Relaxed crystal structures

Sc3ZrO6 (P21/m), relaxed in r2SCAN:
{"group": "P2_1/m", "cell": {"a": 8.507, "b": 3.117, "c": 8.731, "beta": 107.01}, "sites": [["Sc", "2e", 0.0669, 0.25, 0.169], ["Sc", "2e", 0.3308, 0.25, 0.9165], ["Sc", "2e", 0.8217, 0.25, 0.4909], ["Zr", "2e", 0.451, 0.25, 0.3085], ["O", "2e", 0.0319, 0.25, 0.3929], ["O", "2e", 0.097, 0.25, 0.9338], ["O", "2e", 0.3848, 0.25, 0.5347], ["O", "2e", 0.5789, 0.25, 0.9077], ["O", "2e", 0.6867, 0.25, 0.2468], ["O", "2e", 0.762, 0.25, 0.7239]]}

Y3HfO6 (P21/m), relaxed in r2SCAN:
{"group": "P2_1/m", "cell": {"a": 8.834, "b": 3.363, "c": 9.175, "beta": 105.87}, "sites": [["Y", "2e", 0.0856, 0.25, 0.1709], ["Y", "2e", 0.3319, 0.25, 0.9191], ["Y", "2e", 0.8164, 0.25, 0.4842], ["Hf", "2e", 0.4519, 0.25, 0.319], ["O", "2e", 0.0377, 0.25, 0.3958], ["O", "2e", 0.0822, 0.25, 0.92], ["O", "2e", 0.4034, 0.25, 0.5451], ["O", "2e", 0.584, 0.25, 0.9059], ["O", "2e", 0.6662, 0.25, 0.2456], ["O", "2e", 0.736, 0.25, 0.702]]}

Y3HfO6 (P21/m), relaxed in PBEsol:
{"group": "P2_1/m", "cell": {"a": 8.785, "b": 3.307, "c": 9.167, "beta": 105.66}, "sites": [["Y", "2e", 0.084, 0.25, 0.1703], ["Y", "2e", 0.3321, 0.25, 0.9171], ["Y", "2e", 0.8159, 0.25, 0.4856], ["Hf", "2e", 0.4532, 0.25, 0.3196], ["O", "2e", 0.0346, 0.25, 0.3931], ["O", "2e", 0.0852, 0.25, 0.9231], ["O", "2e", 0.3999, 0.25, 0.5412], ["O", "2e", 0.5865, 0.25, 0.9064], ["O", "2e", 0.6654, 0.25, 0.2471], ["O", "2e", 0.7366, 0.25, 0.7062]]}

Y3ZrO6 (P21/m), relaxed in r2SCAN:
{"group": "P2_1/m", "cell": {"a": 8.852, "b": 3.361, "c": 9.239, "beta": 105.85}, "sites": [["Y", "2e", 0.0818, 0.25, 0.1707], ["Y", "2e", 0.3328, 0.25, 0.9161], ["Y", "2e", 0.8168, 0.25, 0.4866], ["Zr", "2e", 0.4522, 0.25, 0.3197], ["O", "2e", 0.0351, 0.25, 0.3945], ["O", "2e", 0.085, 0.25, 0.9229], ["O", "2e", 0.3974, 0.25, 0.5402], ["O", "2e", 0.5861, 0.25, 0.9097], ["O", "2e", 0.6685, 0.25, 0.2473], ["O", "2e", 0.7431, 0.25, 0.708]]}

Sc3TiO6 (P21/m), relaxed in r2SCAN:
{"group": "P2_1/m", "cell": {"a": 8.344, "b": 3.109, "c": 8.641, "beta": 107.06}, "sites": [["Sc", "2e", 0.0738, 0.25, 0.1697], ["Sc", "2e", 0.3354, 0.25, 0.914], ["Sc", "2e", 0.8183, 0.25, 0.4916], ["Ti", "2e", 0.4555, 0.25, 0.3203], ["O", "2e", 0.0326, 0.25, 0.3921], ["O", "2e", 0.0928, 0.25, 0.9281], ["O", "2e", 0.394, 0.25, 0.5367], ["O", "2e", 0.5841, 0.25, 0.9116], ["O", "2e", 0.6784, 0.25, 0.2512], ["O", "2e", 0.7528, 0.25, 0.7185]]}

Sc3HfO6 (P21/m), relaxed in r2SCAN:
{"group": "P2_1/m", "cell": {"a": 8.482, "b": 3.119, "c": 8.689, "beta": 107.1}, "sites": [["Sc", "2e", 0.0706, 0.25, 0.1692], ["Sc", "2e", 0.3297, 0.25, 0.9178], ["Sc", "2e", 0.8213, 0.25, 0.4891], ["Hf", "2e", 0.4512, 0.25, 0.308], ["O", "2e", 0.0338, 0.25, 0.3933], ["O", "2e", 0.095, 0.25, 0.9319], ["O", "2e", 0.3905, 0.25, 0.5388], ["O", "2e", 0.5776, 0.25, 0.904], ["O", "2e", 0.6848, 0.25, 0.2461], ["O", "2e", 0.7546, 0.25, 0.7188]]}

Y3ThO6 (P21/m), relaxed in r2SCAN:
{"group": "P2_1/m", "cell": {"a": 9.194, "b": 3.422, "c": 9.42, "beta": 106.02}, "sites": [["Y", "2e", 0.0587, 0.25, 0.1695], ["Y", "2e", 0.3306, 0.25, 0.9162], ["Y", "2e", 0.8243, 0.25, 0.4908], ["Th", "2e", 0.4479, 0.25, 0.308], ["O", "2e", 0.0321, 0.25, 0.3973], ["O", "2e", 0.0957, 0.25, 0.9353], ["O", "2e", 0.3813, 0.25, 0.5343], ["O", "2e", 0.5785, 0.25, 0.9109], ["O", "2e", 0.6862, 0.25, 0.2458], ["O", "2e", 0.7731, 0.25, 0.7241]]}
